Relaxed structures from a DFT study of I2 adsorbed on hydroxylated α-Al2O3(0001), with 15.3 bridging OH per nm²

They can include metastable forms and reference structures, such as a clean host or a free molecule. Learned potentials proposed many of the starting structures, and made any amorphous part.

A slab (Al49H21I2O84), relaxed in r2SCAN+rVV10 with the first 35 atoms held:
156
Lattice="12.5758 0 0 -6.2879 10.891 0 0 0 24" pbc="T T F"
Al 0.001 0 5
Al 8.085 1.556 5
Al 3.594 3.112 5
Al -0.897 4.668 5
Al 7.187 6.224 5
Al 2.696 7.78 5
Al -1.796 9.335 5
O 11.002 0.59 5.137
O 1.299 1.069 5.137
O 3.871 1.453 5.137
O 6.511 2.146 5.137
O 9.383 2.625 5.137
O -0.621 3.009 5.137
O 2.019 3.702 5.137
O 4.892 4.181 5.137
O 7.464 4.565 5.137
O -2.472 5.258 5.137
O 0.401 5.737 5.137
O 2.972 6.121 5.137
O 5.612 6.814 5.137
O -4.091 7.293 5.137
O -1.519 7.677 5.137
O 1.121 8.369 5.137
O 3.994 8.848 5.137
O 6.565 9.233 5.137
O -3.37 9.925 5.137
O -0.498 10.404 5.137
O 2.074 10.789 5.137
Al 5.391 1.038 6.002
Al 0.899 2.594 6.002
Al 8.984 4.149 6.002
Al 4.492 5.705 6.002
Al 0.001 7.261 6.002
Al -4.49 8.817 6.002
Al 3.594 10.373 6.002
Al 2.695 0.52 6.28
Al 10.78 2.075 6.281
Al 6.289 3.632 6.282
Al 1.798 5.187 6.281
Al -2.694 6.742 6.281
Al 5.39 8.298 6.282
Al 0.9 9.854 6.28
O 4.275 0.066 7.281
O 6.788 0.558 7.278
O 9.597 0.932 7.278
O -0.216 1.622 7.279
O 2.298 2.115 7.278
O 5.105 2.488 7.28
O 7.868 3.177 7.28
O 10.381 3.671 7.277
O 0.614 4.045 7.278
O 3.378 4.733 7.28
O 5.891 5.226 7.279
O 8.699 5.601 7.279
O -1.114 6.289 7.28
O 1.399 6.782 7.278
O 4.209 7.156 7.279
O 6.971 7.845 7.281
O -3.092 8.34 7.279
O -0.282 8.713 7.278
O 2.479 9.4 7.28
O 4.993 9.894 7.277
O -4.773 10.268 7.281
Al 12.575 -0.001 8.15
Al -1.793 9.334 8.142
Al 8.087 1.555 8.152
Al 3.593 3.113 8.151
Al -0.899 4.667 8.152
Al 7.188 6.222 8.153
Al 2.698 7.777 8.153
Al 5.389 1.039 8.608
Al 0.893 2.598 8.609
Al 8.98 4.149 8.613
Al 4.49 5.705 8.614
Al 0.002 7.259 8.611
Al -4.494 8.818 8.614
Al 3.591 10.372 8.613
O 8.359 0.12 9.463
O 11.185 0.477 9.466
O 1.107 0.965 9.459
O 3.868 1.669 9.469
O 6.694 2.033 9.466
O 9.197 2.519 9.465
O -0.624 3.233 9.463
O 2.205 3.591 9.463
O 4.706 4.072 9.466
O 7.462 4.789 9.465
O -2.289 5.145 9.467
O 0.214 5.631 9.466
O 2.971 6.343 9.464
O 5.797 6.701 9.468
O 8.3 7.189 9.468
O -1.523 7.897 9.457
O 1.307 8.257 9.466
O 3.809 8.743 9.466
O 6.565 9.457 9.465
O -3.182 9.82 9.477
O -0.684 10.297 9.468
Al 2.676 0.528 10.375
Al 10.78 2.072 10.39
Al 6.292 3.629 10.392
Al 1.798 5.185 10.39
Al -2.696 6.736 10.392
Al 5.392 8.296 10.392
Al 0.909 9.851 10.392
Al 12.552 0.018 10.723
Al 8.065 1.576 10.723
Al 3.575 3.135 10.724
Al -0.921 4.686 10.723
Al 7.163 6.242 10.727
Al 2.676 7.798 10.725
Al -1.802 9.328 10.7
O 4.127 0.002 11.618
O 6.925 0.447 11.597
H 4.882 0.626 11.574
O 9.603 1.097 11.566
O -0.423 1.542 11.623
O 2.439 2.002 11.585
H 0.325 2.162 11.642
O 5.114 2.646 11.563
O 7.661 3.095 11.627
O -2.049 3.556 11.605
O 0.62 4.212 11.569
O 3.169 4.651 11.628
O 6.035 5.109 11.605
O 8.706 5.773 11.571
O -1.324 6.209 11.623
O 1.547 6.668 11.607
H -0.569 6.822 11.649
O 4.216 7.323 11.569
O 6.764 7.765 11.628
O -2.939 8.237 11.606
O -0.27 8.874 11.559
O 2.272 9.321 11.626
O 5.144 9.779 11.611
O -4.758 10.448 11.568
H 8.414 3.709 11.655
H 3.922 5.266 11.657
H 7.518 8.377 11.656
H 3.022 9.939 11.657
H -1.676 3.281 12.446
H 6.399 4.833 12.449
H 1.924 6.393 12.446
H 5.52 9.502 12.45
H 7.256 0.187 12.46
H 9.772 1.333 12.478
H 2.704 1.8 12.487
H 5.284 2.851 12.482
H 0.784 4.464 12.477
H 8.875 6.009 12.482
H 4.385 7.564 12.479
H -2.581 7.966 12.456
H -0.096 9.067 12.48
H -4.635 10.691 12.488
I -2.279 10.768 14.13
I -2.423 10.697 16.875

A slab (Al49H21I2O84), relaxed in r2SCAN+rVV10 with the first 35 atoms held:
156
Lattice="12.5758 0 0 -6.2879 10.891 0 0 0 24" pbc="T T F"
Al 0.001 0 5
Al 8.085 1.556 5
Al 3.594 3.112 5
Al -0.897 4.668 5
Al 7.187 6.224 5
Al 2.696 7.78 5
Al -1.796 9.335 5
O 11.002 0.59 5.137
O 1.299 1.069 5.137
O 3.871 1.453 5.137
O 6.511 2.146 5.137
O 9.383 2.625 5.137
O -0.621 3.009 5.137
O 2.019 3.702 5.137
O 4.892 4.181 5.137
O 7.464 4.565 5.137
O -2.472 5.258 5.137
O 0.401 5.737 5.137
O 2.972 6.121 5.137
O 5.612 6.814 5.137
O -4.091 7.293 5.137
O -1.519 7.677 5.137
O 1.121 8.369 5.137
O 3.994 8.848 5.137
O 6.565 9.233 5.137
O -3.37 9.925 5.137
O -0.498 10.404 5.137
O 2.074 10.789 5.137
Al 5.391 1.038 6.002
Al 0.899 2.594 6.002
Al 8.984 4.149 6.002
Al 4.492 5.705 6.002
Al 0.001 7.261 6.002
Al -4.49 8.817 6.002
Al 3.594 10.373 6.002
Al 2.697 0.519 6.28
Al 10.779 2.075 6.28
Al 6.289 3.631 6.281
Al 1.798 5.188 6.282
Al -2.694 6.743 6.281
Al 5.39 8.297 6.281
Al 0.899 9.854 6.281
O 4.276 0.065 7.281
O 6.789 0.559 7.277
O 9.599 0.933 7.281
O -0.216 1.621 7.281
O 2.297 2.114 7.278
O 5.106 2.489 7.278
O 7.868 3.178 7.279
O 10.383 3.67 7.278
O 0.613 4.043 7.28
O 3.377 4.733 7.28
O 5.89 5.227 7.277
O 8.699 5.601 7.278
O -1.114 6.289 7.28
O 1.399 6.782 7.279
O 4.208 7.157 7.279
O 6.971 7.845 7.28
O -3.092 8.338 7.278
O -0.283 8.712 7.279
O 2.48 9.401 7.281
O 4.992 9.896 7.28
O -4.774 10.269 7.278
Al 0.003 -0.001 8.142
Al 8.084 1.555 8.15
Al 3.595 3.111 8.152
Al -0.899 4.668 8.151
Al 7.186 6.223 8.152
Al 2.696 7.778 8.153
Al -1.793 9.333 8.152
Al 5.387 1.037 8.613
Al 0.898 2.595 8.608
Al 8.978 4.154 8.609
Al 4.489 5.705 8.613
Al -0.001 7.261 8.614
Al -4.49 8.815 8.611
Al 3.591 10.373 8.614
O 8.362 0.122 9.465
O 11.19 0.485 9.478
O 1.112 0.963 9.468
O 3.868 1.676 9.463
O 6.694 2.033 9.466
O 9.192 2.521 9.459
O -0.624 3.224 9.468
O 2.203 3.589 9.466
O 4.705 4.075 9.465
O 7.461 4.789 9.463
O -2.286 5.146 9.463
O 0.215 5.628 9.466
O 2.971 6.345 9.465
O 5.795 6.701 9.467
O 8.299 7.187 9.465
O -1.52 7.899 9.464
O 1.306 8.257 9.468
O 3.809 8.745 9.468
O 6.561 9.453 9.458
O -3.185 9.813 9.466
O -0.682 10.299 9.466
Al 2.705 0.516 10.392
Al 10.76 2.084 10.375
Al 6.289 3.628 10.39
Al 1.801 5.185 10.392
Al -2.693 6.741 10.39
Al 5.388 8.291 10.392
Al 0.901 9.852 10.392
Al 8.06 1.574 10.722
Al 3.574 3.132 10.723
Al -0.916 4.691 10.724
Al 7.164 6.243 10.723
Al 2.672 7.798 10.727
Al -1.816 9.354 10.725
Al 6.282 10.884 10.7
O 6.94 0.444 11.611
O 9.614 1.113 11.569
O -0.364 1.558 11.618
O 2.435 2.003 11.598
H 0.391 2.183 11.572
O 5.112 2.653 11.566
O 7.662 3.098 11.623
O -2.053 3.558 11.585
H 8.41 3.718 11.641
O 0.623 4.202 11.563
O 3.17 4.651 11.627
O 6.035 5.112 11.605
O 8.705 5.768 11.569
O -1.322 6.207 11.628
O 1.544 6.665 11.605
O 4.214 7.329 11.571
O 6.761 7.765 11.624
O -2.945 8.224 11.607
O -0.275 8.879 11.569
O 2.272 9.321 11.628
O 5.145 9.793 11.607
O -4.762 10.431 11.561
O -2.219 10.877 11.626
H 4.819 0.603 11.656
H 3.923 5.265 11.655
H -0.57 6.823 11.657
H 7.515 8.378 11.651
H 3.026 9.933 11.657
H 7.316 0.168 12.45
H 6.409 4.837 12.446
H 1.908 6.389 12.449
H -2.568 7.949 12.446
H 9.735 1.361 12.488
H 2.769 1.743 12.459
H 5.282 2.888 12.478
H -1.787 3.354 12.486
H 0.792 4.404 12.483
H 8.868 6.019 12.477
H 4.384 7.564 12.482
H -0.107 9.121 12.479
H 5.504 9.523 12.456
H -4.591 10.632 12.481
I -0.486 1.449 14.131
I -0.639 1.402 16.875

A slab (Al49H21I2O84), relaxed in r2SCAN+rVV10 with the first 35 atoms held:
156
Lattice="12.5758 0 0 -6.2879 10.891 0 0 0 24" pbc="T T F"
Al 0.001 0 5
Al 8.085 1.556 5
Al 3.594 3.112 5
Al -0.897 4.668 5
Al 7.187 6.224 5
Al 2.696 7.78 5
Al -1.796 9.335 5
O 11.002 0.59 5.137
O 1.299 1.069 5.137
O 3.871 1.453 5.137
O 6.511 2.146 5.137
O 9.383 2.625 5.137
O -0.621 3.009 5.137
O 2.019 3.702 5.137
O 4.892 4.181 5.137
O 7.464 4.565 5.137
O -2.472 5.258 5.137
O 0.401 5.737 5.137
O 2.972 6.121 5.137
O 5.612 6.814 5.137
O -4.091 7.293 5.137
O -1.519 7.677 5.137
O 1.121 8.369 5.137
O 3.994 8.848 5.137
O 6.565 9.233 5.137
O -3.37 9.925 5.137
O -0.498 10.404 5.137
O 2.074 10.789 5.137
Al 5.391 1.038 6.002
Al 0.899 2.594 6.002
Al 8.984 4.149 6.002
Al 4.492 5.705 6.002
Al 0.001 7.261 6.002
Al -4.49 8.817 6.002
Al 3.594 10.373 6.002
Al 2.696 0.52 6.281
Al 10.78 2.075 6.281
Al 6.289 3.631 6.282
Al 1.797 5.188 6.281
Al -2.694 6.742 6.28
Al 5.39 8.298 6.281
Al 0.9 9.854 6.281
O 4.274 0.067 7.283
O 6.788 0.559 7.278
O 9.598 0.933 7.278
O -0.215 1.621 7.28
O 2.299 2.116 7.28
O 5.105 2.488 7.281
O 7.868 3.177 7.28
O 10.382 3.671 7.276
O 0.617 4.045 7.28
O 3.375 4.733 7.283
O 5.89 5.227 7.278
O 8.699 5.601 7.278
O -1.114 6.289 7.279
O 1.4 6.783 7.277
O 4.208 7.156 7.279
O 6.971 7.845 7.281
O -3.092 8.339 7.277
O -0.283 8.712 7.278
O 2.479 9.401 7.28
O 4.993 9.893 7.277
O -4.774 10.27 7.28
Al -0.898 4.667 8.15
Al -1.793 9.332 8.148
Al 6.287 10.889 8.15
Al 8.086 1.555 8.151
Al 3.595 3.112 8.153
Al 7.188 6.222 8.152
Al 2.697 7.778 8.153
Al 5.39 1.038 8.612
Al 0.895 2.598 8.611
Al 8.98 4.151 8.611
Al 4.49 5.709 8.613
Al -0.001 7.261 8.611
Al -4.495 8.814 8.609
Al 3.591 10.373 8.613
O 8.359 0.121 9.462
O 11.188 0.478 9.463
O 1.118 0.973 9.47
O 3.866 1.677 9.473
O 6.694 2.035 9.467
O 9.195 2.52 9.463
O -0.626 3.232 9.46
O 2.203 3.582 9.484
O 4.707 4.076 9.464
O 7.462 4.79 9.461
O -2.288 5.146 9.464
O 0.215 5.631 9.463
O 2.97 6.346 9.463
O 5.797 6.705 9.468
O 8.3 7.187 9.465
O -1.522 7.899 9.461
O 1.306 8.257 9.466
O 3.809 8.745 9.467
O 6.568 9.461 9.465
O -3.187 9.81 9.465
O -0.685 10.297 9.464
Al 2.695 0.506 10.361
Al 10.774 2.072 10.384
Al 6.296 3.634 10.39
Al 1.798 5.19 10.39
Al -2.693 6.738 10.389
Al 5.393 8.301 10.393
Al 0.901 9.851 10.387
Al 12.558 0.024 10.722
Al 8.06 1.577 10.723
Al 3.584 3.146 10.728
Al -0.921 4.685 10.718
Al 7.167 6.248 10.724
Al 2.674 7.801 10.726
Al -1.816 9.345 10.72
O 6.928 0.446 11.602
H 4.876 0.567 11.612
O 9.6 1.097 11.564
O -0.432 1.545 11.616
H 0.285 2.197 11.645
O 5.125 2.666 11.568
O 7.666 3.1 11.624
O -2.048 3.556 11.604
H 8.422 3.71 11.649
O 0.623 4.205 11.562
O 3.172 4.665 11.62
O 6.04 5.117 11.605
O 8.708 5.768 11.565
O -1.32 6.206 11.623
O 1.544 6.668 11.608
H -0.567 6.821 11.649
O 4.216 7.327 11.569
O 6.766 7.77 11.627
O -2.947 8.225 11.604
O -0.275 8.876 11.563
O 2.269 9.323 11.626
O 5.146 9.785 11.609
O -4.758 10.462 11.572
O -2.198 10.883 11.615
O 2.529 1.991 11.71
H 3.921 5.285 11.652
H 7.52 8.382 11.658
H 3.02 9.941 11.652
H 3.146 1.528 12.297
H 7.296 0.172 12.445
H -1.678 3.287 12.448
H 6.415 4.841 12.445
H 1.919 6.386 12.446
H -2.578 7.952 12.448
H 5.524 9.512 12.448
H 9.778 1.337 12.473
H 5.285 2.914 12.479
H 0.757 4.471 12.473
H 8.882 6.001 12.476
H 4.384 7.567 12.479
H -0.1 9.103 12.476
H -4.622 10.76 12.473
I 1.749 2.577 14.333
I 1.209 2.874 16.971
